Relaxed structures from a DFT study of In on Zn's site at the threading mixed (a+c) dislocation in ZnO (P63mc)

They can include metastable forms and reference structures, such as a clean host or a free molecule. Learned potentials proposed many of the starting structures, and made any amorphous part.

Carriers that the clean core traps (336 O and 336 Zn atoms, charge -1), relaxed in r2SCAN:
672
Lattice="19.4025 -19.5811 2.2742 19.1206 19.5811 -3.3933 0 0 10.4225" pbc="T T T"
O 21.896 9.299 -1.959
O 17.095 12.111 -2.017
O 23.552 12.126 -1.986
O 15.593 15.002 -1.966
O 20.343 12.106 -1.929
Zn 28.364 7.479 -1.758
O 18.888 14.919 -1.827
O 22.13 14.927 -1.817
Zn 13.814 10.291 -1.668
Zn 26.732 10.245 -1.605
O 17.651 17.725 -1.613
O 20.867 17.715 -1.607
Zn 15.456 13.08 -1.471
Zn 26.886 4.738 -1.356
Zn 25.156 7.482 -1.418
Zn 17.018 10.215 -1.431
Zn 23.513 10.259 -1.384
Zn 25.182 13.056 -1.399
Zn 18.691 7.418 -1.312
Zn 21.95 7.454 -1.278
Zn 20.276 10.228 -1.329
Zn 18.709 13.019 -1.304
Zn 21.956 13.04 -1.282
Zn 17.243 15.824 -1.189
Zn 20.515 4.662 -1.104
Zn 23.738 4.677 -1.141
Zn 20.51 15.824 -1.129
Zn 35.744 0.898 -0.977
Zn 32.543 1.281 -0.952
Zn 28.882 2.091 -1.025
Zn 25.753 1.91 -0.905
Zn 19.267 18.618 -0.894
Zn 19.357 1.9 -0.823
Zn 22.558 1.897 -0.831
Zn 30.662 -0.537 -0.745
O 32.906 4.762 -0.659
Zn 21.329 -0.894 -0.487
Zn 24.528 -0.892 -0.516
Zn 27.701 -0.841 -0.53
O 8.452 1.939 -0.518
O 11.652 1.884 -0.535
Zn 34.596 3.75 -0.43
O 7.22 4.706 -0.289
Zn 26.583 -3.668 -0.171
Zn 13.011 0.558 -0.221
O 31.694 -4.399 -0.139
O 10.551 4.625 -0.13
O 9.029 7.479 -0.087
Zn 29.871 -3.545 0.022
Zn 3.649 0.913 0.029
Zn 6.848 0.929 0.011
Zn 10.029 0.875 -0.003
O 29.88 4.762 0.034
Zn 28.384 -6.428 0.15
O 10.695 10.323 0.052
Zn 17.031 -3.748 0.153
Zn 5.587 3.732 0.244
O 12.306 7.388 0.164
O 28.269 7.527 0.208
Zn 8.835 3.714 0.304
O 13.956 4.405 0.349
O 13.867 10.311 0.329
Zn 31.578 3.962 0.433
Zn 7.366 6.542 0.433
O 26.664 10.291 0.364
Zn 31.618 -6.321 0.459
Zn 12.126 3.573 0.511
O 15.471 7.364 0.481
O 25.119 7.486 0.55
O 15.504 13.118 0.519
O 12.346 -4.736 0.647
O 26.853 4.709 0.611
Zn 10.597 6.47 0.599
Zn 29.942 6.621 0.629
O 17.054 10.234 0.558
O 23.482 10.283 0.589
O 25.123 13.111 0.574
Zn 15.579 -6.583 0.694
O 33.828 -1.724 0.67
O 18.718 7.405 0.674
O 21.949 7.445 0.699
O 20.279 10.243 0.651
O 18.72 13.056 0.679
O 21.931 13.081 0.695
O 10.743 -7.499 0.811
O 17.249 4.548 0.774
O 23.745 4.644 0.834
Zn 12.232 9.283 0.789
Zn 28.334 9.377 0.825
O 17.264 15.885 0.801
Zn 33.325 -3.642 0.867
O 28.96 1.971 0.948
O 20.533 4.62 0.881
Zn 13.825 6.327 0.932
O 20.491 15.881 0.855
Zn 14.006 -9.361 0.952
O 35.758 0.997 1.008
O 32.57 1.356 1.019
Zn 13.796 12.203 0.955
Zn 14.048 -3.928 1.051
O 25.792 1.851 1.079
Zn 26.774 6.597 1.093
Zn 15.397 9.267 1.067
Zn 25.121 9.352 1.136
O 19.235 18.685 1.085
O 7.59 -7.474 1.194
Zn 12.423 -6.598 1.23
O 9.295 -4.696 1.217
O 30.617 -0.561 1.208
O 16.167 1.714 1.182
O 19.378 1.826 1.164
O 22.587 1.842 1.152
Zn 28.492 3.845 1.17
Zn 18.652 9.297 1.248
Zn 17.063 12.106 1.203
Zn 15.558 14.954 1.242
Zn 17.073 6.47 1.252
Zn 23.578 6.536 1.328
Zn 21.905 9.324 1.276
Zn 20.33 12.103 1.301
Zn 23.561 12.13 1.252
Zn 10.818 -9.352 1.412
O 27.719 -0.924 1.442
Zn 35.49 -0.929 1.404
Zn 15.581 3.622 1.354
Zn 20.343 6.521 1.375
Zn 18.868 14.888 1.396
Zn 22.115 14.906 1.415
O 6.197 -4.64 1.475
O 11.326 -1.956 1.518
O 21.347 -0.966 1.497
O 24.555 -0.958 1.465
Zn 25.368 3.737 1.482
O 34.527 3.878 1.526
O 14.921 -1.386 1.554
O 18.124 -1.027 1.56
Zn 32.5 -0.637 1.58
Zn 18.899 3.722 1.554
Zn 22.16 3.732 1.581
Zn 17.635 17.662 1.613
Zn 20.845 17.676 1.622
Zn 9.25 -6.581 1.711
O 8.162 -1.829 1.659
O 12.967 0.581 1.736
Zn 10.946 -3.845 1.77
O 23.358 -3.753 1.784
O 26.625 -3.747 1.821
O 4.959 -1.837 1.751
Zn 27.454 1.003 1.787
Zn 30.691 1.494 1.789
Zn 34.229 1.959 1.816
O 20.137 -3.763 1.866
Zn 17.824 0.901 1.926
Zn 20.998 0.942 1.898
Zn 24.214 0.949 1.861
O 20.136 -14.893 2.043
O 23.355 -14.884 1.961
O 21.906 -6.548 2.038
O 25.15 -6.536 2.007
O 29.959 -3.646 2.027
O 10.046 0.948 1.97
O 3.671 0.957 2.01
O 6.876 0.979 1.99
O 21.9 -12.116 2.12
O 25.147 -12.096 2.084
O 23.57 -9.326 2.104
O 26.834 -9.297 2.141
O 28.423 -6.472 2.138
O 16.968 -3.887 2.114
Zn 7.82 -3.718 2.092
Zn 14.852 0.628 2.104
O 20.341 -9.345 2.219
O 18.694 -6.596 2.235
Zn 4.623 -3.725 2.231
Zn 22.968 -1.853 2.21
Zn 26.171 -1.841 2.205
Zn 29.4 -1.721 2.169
O 5.61 3.778 2.229
Zn 19.844 -18.697 2.345
O 16.979 -14.834 2.257
O 18.691 -12.097 2.3
Zn 19.77 -1.861 2.275
Zn 13.046 -1.457 2.34
Zn 9.823 -0.976 2.345
O 31.383 3.674 2.283
O 8.876 3.778 2.294
Zn 16.586 -1.976 2.375
Zn 6.582 -0.923 2.429
O 7.386 6.579 2.416
Zn 21.767 -15.881 2.549
O 17.114 -9.336 2.498
O 31.678 -6.322 2.464
Zn 21.772 -4.646 2.53
Zn 24.993 -4.627 2.496
Zn 3.357 -0.94 2.477
O 12.207 3.672 2.515
O 15.483 -12.083 2.641
Zn 28.286 -4.544 2.613
Zn 33.055 4.641 2.598
O 10.637 6.505 2.587
O 29.856 6.525 2.597
Zn 18.582 -15.906 2.675
Zn 23.538 -13.057 2.682
Zn 25.205 -10.232 2.735
Zn 23.542 -7.442 2.68
Zn 26.783 -7.402 2.714
O 15.489 -6.551 2.659
Zn 18.634 -4.696 2.713
Zn 11.73 1.74 2.683
Zn 2.072 1.851 2.736
Zn 5.279 1.882 2.704
Zn 8.49 1.873 2.713
Zn 20.325 -13.08 2.785
Zn 21.984 -10.267 2.78
Zn 28.442 -10.224 2.833
Zn 20.353 -7.472 2.802
O 12.274 9.285 2.786
O 28.262 9.315 2.792
O 13.918 -9.312 2.918
Zn 30.032 -7.351 2.911
O 13.848 -3.672 2.906
O 33.403 -3.568 2.875
Zn 7.238 4.677 2.936
O 13.879 6.324 2.936
Zn 17.153 -13.046 3.041
Zn 18.783 -10.259 2.976
Zn 31.588 -4.4 3.043
O 13.853 12.198 2.957
O 12.312 -12.055 3.121
Zn 17.166 -7.473 3.1
O 28.359 3.7 3.14
Zn 10.535 4.582 3.081
O 26.699 6.519 3.062
Zn 9.007 7.475 3.132
O 15.439 9.248 3.063
O 25.08 9.314 3.106
O 12.332 -6.511 3.198
Zn 15.506 -4.662 3.205
O 17.11 6.43 3.242
O 18.672 9.278 3.233
O 17.095 12.111 3.195
O 23.552 12.126 3.225
O 15.593 15.002 3.245
Zn 15.593 -10.251 3.327
Zn 30.051 4.695 3.281
O 23.539 6.479 3.303
O 21.896 9.299 3.252
Zn 10.654 10.331 3.266
O 20.343 12.106 3.282
O 10.733 -9.286 3.379
O 35.46 -0.859 3.382
O 15.646 3.542 3.361
O 20.34 6.477 3.356
Zn 12.242 7.378 3.372
O 18.888 14.919 3.385
O 22.13 14.927 3.394
Zn 13.99 -13.001 3.486
O 32.426 -0.594 3.543
O 25.292 3.649 3.457
O 18.907 3.654 3.544
Zn 13.843 4.403 3.529
Zn 28.364 7.479 3.453
Zn 13.814 10.291 3.544
Zn 14.005 -7.47 3.565
O 22.126 3.66 3.563
Zn 26.732 10.245 3.606
O 17.651 17.725 3.598
O 20.868 17.715 3.604
O 9.164 -6.506 3.68
O 10.805 -3.708 3.734
Zn 15.411 7.355 3.693
Zn 15.456 13.081 3.74
Zn 12.409 -10.22 3.781
O 24.144 0.863 3.843
O 27.362 0.901 3.776
O 30.609 1.343 3.759
O 34.225 2.086 3.79
Zn 25.156 7.482 3.793
Zn 17.018 10.215 3.781
Zn 23.513 10.259 3.827
Zn 25.182 13.056 3.812
Zn 12.512 -4.677 3.896
Zn 33.817 -1.859 3.881
O 17.783 0.828 3.904
O 20.952 0.863 3.878
Zn 26.887 4.738 3.855
Zn 18.691 7.418 3.899
Zn 21.95 7.454 3.933
Zn 20.276 10.228 3.882
Zn 18.709 13.019 3.907
Zn 21.956 13.04 3.929
Zn 17.21 4.602 3.983
Zn 17.243 15.824 4.023
Zn 10.84 -7.453 4.057
O 7.732 -3.638 4.065
O 14.774 0.573 4.064
Zn 20.515 4.662 4.107
Zn 23.739 4.677 4.07
Zn 20.51 15.824 4.082
O 4.571 -3.661 4.209
O 22.921 -1.924 4.19
O 26.128 -1.919 4.184
O 29.315 -1.873 4.16
Zn 35.744 0.898 4.234
Zn 28.883 2.092 4.187
O 19.858 -18.641 4.328
O 19.718 -1.937 4.253
O 12.96 -1.323 4.303
O 9.732 -0.884 4.332
Zn 32.54 1.285 4.255
Zn 25.753 1.91 4.307
Zn 19.267 18.618 4.317
Zn 7.632 -7.459 4.439
O 16.588 -2.104 4.352
O 6.511 -0.849 4.41
Zn 16.152 1.852 4.392
Zn 19.357 1.9 4.389
Zn 22.558 1.897 4.38
O 21.775 -15.834 4.529
Zn 9.328 -4.722 4.465
O 21.712 -4.692 4.505
O 24.962 -4.668 4.48
O 3.308 -0.875 4.457
Zn 30.66 -0.535 4.469
O 28.292 -4.593 4.612
O 32.907 4.763 4.552
O 18.57 -15.838 4.651
O 23.538 -13.022 4.66
O 25.207 -10.216 4.716
O 23.516 -7.451 4.657
O 26.794 -7.41 4.701
O 18.537 -4.758 4.68
Zn 6.192 -4.659 4.715
Zn 21.329 -0.894 4.724
Zn 24.528 -0.892 4.695
Zn 27.701 -0.841 4.681
O 2.025 1.909 4.714
O 5.236 1.937 4.684
O 8.452 1.939 4.694
O 11.652 1.884 4.676
O 20.304 -13.04 4.759
O 21.958 -10.249 4.754
O 28.47 -10.209 4.822
O 20.292 -7.487 4.771
Zn 11.248 -2.076 4.759
Zn 14.892 -1.303 4.786
Zn 18.109 -0.915 4.783
Zn 34.596 3.75 4.781
O 18.729 -10.25 4.944
O 30.085 -7.355 4.912
Zn 8.126 -1.879 4.889
O 7.22 4.706 4.922
O 17.101 -13.003 5.006
Zn 23.338 -3.687 5.011
Zn 26.583 -3.668 5.041
Zn 4.931 -1.873 4.982
Zn 13.011 0.558 4.991
Zn 18.28 -17.74 5.096
O 17.073 -7.511 5.067
O 31.694 -4.399 5.072
Zn 20.14 -3.681 5.098
O 10.551 4.625 5.082
O 9.029 7.479 5.124
Zn 23.396 -14.915 5.194
Zn 25.136 -6.484 5.238
O 15.347 -4.774 5.16
Zn 29.871 -3.544 5.233
Zn 3.649 0.913 5.24
Zn 6.848 0.929 5.222
Zn 10.029 0.875 5.208
O 29.88 4.763 5.245
Zn 20.201 -14.933 5.282
Zn 25.158 -12.096 5.314
O 15.51 -10.273 5.293
Zn 23.582 -9.298 5.338
Zn 21.916 -6.493 5.274
O 10.695 10.323 5.263
Zn 21.939 -12.12 5.358
Zn 26.819 -9.274 5.367
Zn 28.384 -6.428 5.361
Zn 17.031 -3.748 5.364
O 12.306 7.388 5.375
O 28.269 7.527 5.419
Zn 17.077 -14.896 5.504
O 13.892 -13.048 5.45
Zn 18.763 -12.113 5.544
Zn 20.382 -9.32 5.46
O 13.897 -7.522 5.529
Zn 18.734 -6.54 5.479
Zn 5.587 3.732 5.455
Zn 8.835 3.714 5.515
O 13.867 10.31 5.54
Zn 31.579 3.967 5.644
O 13.956 4.405 5.56
Zn 7.366 6.542 5.644
O 26.664 10.292 5.575
O 12.319 -10.271 5.746
Zn 17.184 -9.346 5.741
Zn 31.618 -6.321 5.671
Zn 12.126 3.573 5.722
O 15.471 7.364 5.692
O 15.504 13.117 5.73
O 26.853 4.709 5.822
Zn 10.597 6.47 5.81
Zn 29.942 6.621 5.84
O 25.119 7.486 5.761
O 17.054 10.234 5.769
O 23.482 10.283 5.801
O 25.123 13.112 5.786
Zn 15.577 -12.135 5.885
Zn 15.579 -6.583 5.905
O 12.346 -4.735 5.858
O 33.828 -1.723 5.882
O 18.718 7.405 5.885
O 21.949 7.445 5.91
O 20.279 10.243 5.862
O 18.72 13.056 5.89
O 21.931 13.081 5.907
O 10.743 -7.499 6.022
O 17.249 4.548 5.986
O 23.745 4.644 6.046
Zn 12.232 9.283 6
Zn 28.334 9.378 6.036
O 17.264 15.885 6.013
Zn 33.325 -3.641 6.078
O 20.533 4.62 6.093
Zn 13.825 6.327 6.144
O 20.491 15.881 6.066
Zn 14.006 -9.361 6.163
O 35.758 0.997 6.219
O 32.569 1.36 6.228
O 28.961 1.972 6.16
Zn 13.796 12.203 6.166
Zn 14.048 -3.927 6.262
O 25.793 1.851 6.291
Zn 26.774 6.598 6.304
Zn 15.397 9.267 6.278
Zn 25.121 9.352 6.347
O 19.235 18.685 6.296
Zn 12.418 -12.117 6.367
O 7.59 -7.474 6.405
Zn 12.423 -6.598 6.441
O 9.295 -4.695 6.429
O 30.617 -0.56 6.421
O 16.167 1.714 6.393
O 19.378 1.826 6.375
O 22.587 1.842 6.364
Zn 28.492 3.846 6.382
Zn 17.063 12.106 6.414
Zn 17.073 6.47 6.463
Zn 23.578 6.536 6.539
Zn 18.652 9.297 6.46
Zn 21.905 9.324 6.487
Zn 20.33 12.103 6.512
Zn 23.561 12.13 6.464
Zn 15.559 14.954 6.453
Zn 10.818 -9.352 6.623
Zn 35.49 -0.928 6.616
Zn 15.581 3.622 6.566
Zn 20.343 6.521 6.586
Zn 18.868 14.888 6.608
Zn 22.115 14.906 6.626
O 6.197 -4.64 6.686
O 11.326 -1.956 6.73
O 21.347 -0.966 6.708
O 24.555 -0.958 6.676
O 27.718 -0.924 6.653
Zn 25.368 3.737 6.693
O 34.526 3.878 6.737
O 14.921 -1.386 6.766
O 18.124 -1.027 6.771
Zn 32.5 -0.631 6.789
Zn 18.899 3.722 6.765
Zn 22.16 3.732 6.792
Zn 17.635 17.662 6.824
Zn 20.845 17.676 6.833
Zn 9.25 -6.581 6.923
O 8.162 -1.829 6.87
O 12.967 0.582 6.947
Zn 10.946 -3.845 6.981
O 23.358 -3.753 6.995
O 26.625 -3.747 7.032
O 4.959 -1.837 6.963
Zn 27.455 1.002 6.998
Zn 30.693 1.502 7.003
Zn 34.229 1.959 7.026
O 18.229 -17.671 7.072
O 20.137 -3.763 7.077
Zn 17.824 0.901 7.138
Zn 20.998 0.942 7.109
Zn 24.214 0.949 7.072
O 23.355 -14.884 7.172
O 21.906 -6.548 7.249
O 25.15 -6.536 7.218
O 29.959 -3.646 7.238
O 10.046 0.948 7.181
O 3.671 0.957 7.221
O 6.876 0.979 7.202
O 20.136 -14.893 7.255
O 21.9 -12.116 7.331
O 25.147 -12.096 7.296
O 23.57 -9.326 7.315
O 28.423 -6.472 7.349
O 16.968 -3.887 7.325
Zn 7.82 -3.718 7.304
Zn 14.852 0.628 7.315
O 20.341 -9.345 7.43
O 26.834 -9.297 7.352
O 18.694 -6.596 7.447
Zn 4.623 -3.724 7.442
Zn 22.968 -1.853 7.422
Zn 26.171 -1.841 7.416
Zn 29.4 -1.721 7.381
O 5.61 3.778 7.44
O 16.979 -14.834 7.468
O 18.691 -12.097 7.511
Zn 19.77 -1.861 7.486
O 31.382 3.674 7.493
O 8.876 3.778 7.506
Zn 19.844 -18.698 7.557
Zn 16.586 -1.976 7.587
Zn 13.046 -1.457 7.551
Zn 9.823 -0.976 7.557
Zn 6.582 -0.923 7.64
O 7.386 6.579 7.628
O 17.114 -9.336 7.709
O 31.678 -6.323 7.675
Zn 21.772 -4.646 7.741
Zn 24.993 -4.627 7.708
Zn 3.357 -0.94 7.688
O 12.207 3.672 7.726
Zn 21.767 -15.881 7.76
Zn 28.287 -4.544 7.824
Zn 33.056 4.64 7.81
O 10.637 6.505 7.799
O 29.856 6.526 7.808
Zn 18.583 -15.906 7.887
Zn 23.538 -13.057 7.893
O 15.484 -12.083 7.852
Zn 25.205 -10.232 7.946
Zn 23.542 -7.442 7.891
Zn 26.784 -7.401 7.925
O 15.489 -6.551 7.87
Zn 18.634 -4.696 7.925
Zn 11.73 1.74 7.894
Zn 2.072 1.851 7.947
Zn 5.279 1.882 7.916
Zn 8.49 1.873 7.925
Zn 20.325 -13.08 7.996
Zn 21.984 -10.267 7.991
Zn 28.442 -10.224 8.044
Zn 20.353 -7.472 8.014
O 12.274 9.285 7.997
O 28.262 9.315 8.003
O 13.919 -9.312 8.129
Zn 30.032 -7.351 8.122
O 13.848 -3.672 8.117
O 33.403 -3.568 8.086
Zn 7.238 4.677 8.147
O 13.879 6.324 8.148
Zn 18.783 -10.259 8.187
O 13.853 12.198 8.168
Zn 17.153 -13.046 8.252
O 12.312 -12.055 8.332
Zn 17.166 -7.473 8.311
Zn 31.588 -4.4 8.254
Zn 10.535 4.582 8.292
O 26.699 6.518 8.274
Zn 9.007 7.475 8.343
O 15.439 9.248 8.275
O 25.08 9.314 8.317
O 12.332 -6.511 8.41
Zn 15.506 -4.662 8.416
O 28.359 3.701 8.352
O 18.672 9.278 8.444
Zn 15.594 -10.251 8.538
Zn 30.051 4.696 8.493
O 17.11 6.43 8.453
O 23.539 6.479 8.514
Zn 10.654 10.331 8.477
O 10.732 -9.285 8.59
O 35.461 -0.859 8.593
O 15.646 3.542 8.573
O 20.34 6.477 8.567
Zn 12.242 7.378 8.583
Zn 13.992 -13 8.698
O 25.291 3.649 8.668
Zn 13.843 4.403 8.741
Zn 14.005 -7.47 8.776
O 32.427 -0.594 8.752
O 18.907 3.654 8.755
O 22.125 3.66 8.774
O 9.163 -6.506 8.891
O 10.805 -3.708 8.945
Zn 15.411 7.355 8.904
Zn 12.409 -10.22 8.991
O 27.362 0.901 8.987
O 30.611 1.344 8.973
O 34.225 2.086 9.001
Zn 12.512 -4.677 9.107
Zn 33.817 -1.86 9.091
O 17.783 0.828 9.115
O 20.952 0.863 9.089
O 24.144 0.863 9.054
Zn 17.21 4.602 9.194
Zn 10.84 -7.453 9.268
O 7.732 -3.638 9.276
O 14.774 0.573 9.275
O 4.571 -3.661 9.42
O 22.921 -1.924 9.401
O 26.128 -1.919 9.396
O 29.315 -1.874 9.371
O 19.858 -18.641 9.539
O 19.718 -1.937 9.465
O 12.96 -1.324 9.514
O 9.732 -0.884 9.544
O 16.588 -2.104 9.563
O 6.511 -0.849 9.622
Zn 16.152 1.852 9.603
O 21.775 -15.834 9.74
Zn 7.631 -7.459 9.651
Zn 9.328 -4.722 9.676
O 21.712 -4.692 9.716
O 24.962 -4.668 9.691
O 3.308 -0.875 9.668
O 28.292 -4.594 9.823
O 18.57 -15.838 9.863
O 23.538 -13.022 9.871
O 25.206 -10.216 9.927
O 23.516 -7.451 9.868
O 26.794 -7.41 9.913
O 18.537 -4.758 9.892
Zn 6.192 -4.659 9.926
O 2.025 1.909 9.925
O 5.237 1.937 9.895
O 20.304 -13.04 9.97
O 21.958 -10.25 9.965
O 28.47 -10.209 10.034
O 20.292 -7.487 9.983
Zn 11.248 -2.076 9.971
Zn 14.892 -1.303 9.998
Zn 18.109 -0.915 9.994
O 30.085 -7.355 10.123
Zn 8.126 -1.879 10.1
O 17.101 -13.003 10.217
O 18.729 -10.25 10.156
Zn 23.338 -3.687 10.222
Zn 4.931 -1.873 10.193
Zn 18.28 -17.74 10.307
O 17.073 -7.511 10.278
Zn 20.14 -3.681 10.309
Zn 23.395 -14.915 10.405
Zn 25.136 -6.484 10.449
O 15.347 -4.774 10.371
Zn 20.201 -14.933 10.493
Zn 25.157 -12.096 10.526
O 15.51 -10.272 10.504
Zn 23.582 -9.298 10.55
Zn 21.916 -6.493 10.485
Zn 21.939 -12.12 10.569
Zn 26.819 -9.274 10.578
Zn 17.077 -14.895 10.714
O 13.892 -13.048 10.662
Zn 20.382 -9.32 10.672
O 13.897 -7.522 10.741
Zn 18.735 -6.54 10.691
Zn 18.763 -12.113 10.755
O 12.319 -10.271 10.957
Zn 17.185 -9.346 10.953
Zn 15.577 -12.134 11.097
Zn 12.418 -12.117 11.577
O 18.229 -17.671 12.283
